Relaxed structures from a DFT study of BH2 adsorbed on Mo(111)

They can include metastable forms and reference structures, such as a clean host or a free molecule. Learned potentials proposed many of the starting structures, and made any amorphous part.

A slab (BH2Mo84), relaxed in rev-vdW-DF2 with the first 42 atoms held:
87
Lattice="11.7814 0 0 -5.8907 10.203 0 0 0 25" pbc="T T F"
Mo 9.257 0.486 6
Mo 1.683 1.943 6
Mo 5.891 3.401 6
Mo -1.683 4.859 6
Mo 2.525 6.316 6
Mo 6.732 7.774 6
Mo -0.841 9.231 6
Mo 6.732 0.972 6.909
Mo -0.841 2.429 6.909
Mo 3.366 3.887 6.909
Mo 7.574 5.344 6.909
Mo 0 6.802 6.909
Mo 4.208 8.26 6.909
Mo -3.366 9.717 6.909
Mo 0 0 7.818
Mo 4.208 1.458 7.818
Mo 8.415 2.915 7.818
Mo 0.842 4.373 7.818
Mo 5.049 5.83 7.818
Mo -2.525 7.288 7.818
Mo 1.683 8.745 7.818
Mo 9.257 0.486 8.727
Mo 1.683 1.943 8.727
Mo 5.891 3.401 8.727
Mo -1.683 4.859 8.727
Mo 2.525 6.316 8.727
Mo 6.732 7.774 8.727
Mo -0.841 9.231 8.727
Mo 6.732 0.972 9.636
Mo -0.841 2.429 9.636
Mo 3.366 3.887 9.636
Mo 7.574 5.344 9.636
Mo 0 6.802 9.636
Mo 4.208 8.26 9.636
Mo -3.366 9.717 9.636
Mo 0 0 10.545
Mo 4.208 1.458 10.545
Mo 8.415 2.915 10.545
Mo 0.842 4.373 10.545
Mo 5.049 5.83 10.545
Mo -2.525 7.288 10.545
Mo 1.683 8.745 10.545
Mo 9.257 0.485 11.47
Mo 1.682 1.947 11.469
Mo 5.891 3.397 11.468
Mo -1.684 4.857 11.465
Mo 2.52 6.317 11.451
Mo 6.731 7.775 11.46
Mo -0.84 9.233 11.468
Mo 6.731 0.967 12.406
Mo -0.84 2.421 12.406
Mo 3.364 3.885 12.401
Mo 7.576 5.339 12.396
Mo -0.003 6.798 12.382
Mo 4.204 8.255 12.401
Mo -3.368 9.717 12.402
Mo 4.203 1.464 13.296
Mo 8.416 2.908 13.296
Mo 0.832 4.385 13.287
Mo 5.05 5.827 13.29
Mo -2.534 7.285 13.288
Mo 1.671 8.733 13.292
Mo 5.883 10.2 13.296
Mo 2.527 6.312 14.219
Mo 9.237 0.47 14.293
Mo 1.667 1.955 14.295
Mo 5.893 3.401 14.289
Mo -1.679 4.833 14.278
Mo 6.736 7.776 14.278
Mo -0.839 9.249 14.283
Mo 6.733 0.97 15.034
Mo -0.842 2.421 15.033
Mo 3.375 3.867 15.038
Mo 7.576 5.338 15.021
Mo -0.075 6.812 15.021
Mo 4.226 8.266 15.033
Mo -3.364 9.717 15.021
Mo 8.407 2.906 15.748
Mo 5.064 5.828 15.733
Mo 11.777 0.003 15.752
Mo 4.191 1.459 15.752
Mo 0.869 4.42 15.804
Mo -2.558 7.285 15.753
Mo 1.687 8.678 15.8
B 1.826 6.442 16.424
H 1.691 5.467 17.25
H 2.068 7.399 17.246

A slab (BH2Mo84), relaxed in rev-vdW-DF2 with the first 42 atoms held:
87
Lattice="11.7814 0 0 -5.8907 10.203 0 0 0 25" pbc="T T F"
Mo 9.257 0.486 6
Mo 1.683 1.943 6
Mo 5.891 3.401 6
Mo -1.683 4.859 6
Mo 2.525 6.316 6
Mo 6.732 7.774 6
Mo -0.841 9.231 6
Mo 6.732 0.972 6.909
Mo -0.841 2.429 6.909
Mo 3.366 3.887 6.909
Mo 7.574 5.344 6.909
Mo 0 6.802 6.909
Mo 4.208 8.26 6.909
Mo -3.366 9.717 6.909
Mo 0 0 7.818
Mo 4.208 1.458 7.818
Mo 8.415 2.915 7.818
Mo 0.842 4.373 7.818
Mo 5.049 5.83 7.818
Mo -2.525 7.288 7.818
Mo 1.683 8.745 7.818
Mo 9.257 0.486 8.727
Mo 1.683 1.943 8.727
Mo 5.891 3.401 8.727
Mo -1.683 4.859 8.727
Mo 2.525 6.316 8.727
Mo 6.732 7.774 8.727
Mo -0.841 9.231 8.727
Mo 6.732 0.972 9.636
Mo -0.841 2.429 9.636
Mo 3.366 3.887 9.636
Mo 7.574 5.344 9.636
Mo 0 6.802 9.636
Mo 4.208 8.26 9.636
Mo -3.366 9.717 9.636
Mo 0 0 10.545
Mo 4.208 1.458 10.545
Mo 8.415 2.915 10.545
Mo 0.842 4.373 10.545
Mo 5.049 5.83 10.545
Mo -2.525 7.288 10.545
Mo 1.683 8.745 10.545
Mo 9.256 0.488 11.471
Mo 1.683 1.94 11.45
Mo 5.89 3.399 11.469
Mo -1.683 4.857 11.463
Mo 2.528 6.319 11.466
Mo 6.731 7.775 11.466
Mo -0.84 9.234 11.465
Mo 6.733 0.973 12.405
Mo -0.843 2.422 12.402
Mo 3.365 3.88 12.401
Mo 7.57 5.339 12.402
Mo -0.003 6.802 12.398
Mo 4.205 8.257 12.406
Mo -3.367 9.711 12.381
Mo 4.192 1.445 13.289
Mo 8.414 2.913 13.296
Mo 0.837 4.377 13.29
Mo 5.037 5.826 13.293
Mo -2.526 7.285 13.287
Mo 1.681 8.751 13.297
Mo -5.883 10.198 13.29
Mo 1.677 1.946 14.218
Mo 9.268 0.477 14.299
Mo 5.878 3.382 14.291
Mo -1.695 4.86 14.282
Mo 2.514 6.32 14.288
Mo 6.702 7.771 14.282
Mo -0.83 9.252 14.28
Mo 6.727 0.979 15.034
Mo -0.865 2.441 15.034
Mo 3.368 3.903 15.033
Mo 7.56 5.345 15.019
Mo -0.009 6.81 15.021
Mo 4.199 8.262 15.036
Mo -3.352 9.648 15.021
Mo 0.822 4.389 15.731
Mo 5.041 5.82 15.75
Mo 1.681 8.748 15.749
Mo 0.03 0.04 15.805
Mo 4.136 1.47 15.806
Mo 8.399 2.914 15.752
Mo -2.525 7.267 15.751
B 1.904 1.256 16.427
H 2.811 1.654 17.246
H 0.954 0.998 17.252
